Relaxed point defects in Ga2MoO6 (P42/mnm)

Each is one defect in a periodic cell, named by the atoms that it adds and removes. Nearby atoms may have rearranged, and its site needn't be the most stable one. Unless it was free, the lattice is the bulk crystal's, which may come from another functional.

One interstitial Mg atom (Ga16MgMo8O48), relaxed in r2SCAN with the lattice free:
73
Lattice="9.19 0.1031 -0.0103 -4.553 4.598 8.9049 -18.3999 -0.2367 17.836" pbc="T T T"
Ga 4.566 0.129 3.022
O 1.422 1.526 3.041
O 5.916 1.5 3.048
O -1.036 0.876 4.481
O 3.627 0.938 4.492
Mo 2.215 2.271 4.485
O 1.289 1.414 5.774
O -3.327 1.485 6.064
O -5.587 0.68 7.409
Ga -2.042 2.204 7.438
Ga -4.642 2.286 7.422
Mg 1.986 2.273 7.432
O 0.768 3.812 7.448
O -0.794 0.838 7.458
O -3.359 1.466 8.754
O -5.823 3.113 8.762
O -1.381 3.203 8.943
Mo -0.011 4.555 8.945
Mo -9.12 -0.1 9.029
O -7.836 1.254 9.085
O -1.002 0.869 10.265
Ga -6.625 2.268 10.26
Ga -2.52 2.287 10.288
O 0.952 3.749 10.287
O -5.473 0.743 10.403
O -3.711 3.798 10.412
Ga -4.462 0.044 11.922
O -3.187 1.449 11.884
O -6.03 3.073 11.878
O -1.371 3.228 11.927
Ga -4.73 4.496 11.918
O -7.9 1.262 11.982
O -5.582 0.801 13.326
Mo -7.017 2.113 13.312
Mo -2.238 2.424 13.323
O -8.251 3.628 13.323
O -3.667 3.711 13.337
O -10.182 0.801 13.355
O -7.843 1.364 14.75
Ga -13.823 -0.024 14.837
Ga -9.338 -0.046 14.832
O -12.458 1.321 14.76
O -10.585 3.055 14.763
O -5.985 3.098 14.751
Ga -9.067 4.481 14.822
Ga -4.661 4.466 14.822
Ga -11.668 2.044 16.329
Ga -6.737 2.353 16.337
O -14.792 0.713 16.389
O -10.165 0.834 16.356
O -12.84 3.6 16.401
O -8.255 3.569 16.355
O -12.517 1.182 17.819
O -15.077 3.085 17.844
Mo -9.122 0.144 17.871
O -7.833 1.38 17.857
O -10.609 3.004 17.866
Mo -9.304 4.23 17.858
O -14.766 0.694 19.265
O -10.196 0.756 19.35
Ga -11.668 1.97 19.307
Ga -15.944 2.256 19.331
O -12.838 3.537 19.3
O -8.229 3.634 19.321
O -15.133 3.027 20.862
O -10.588 3.032 20.882
Ga -13.865 4.413 20.868
Mo -11.438 2.285 22.242
O -17.404 3.553 22.331
O -12.833 3.577 22.31
O -19.764 2.921 23.719
O -15.087 2.93 23.805
O -22.033 3.619 25.226
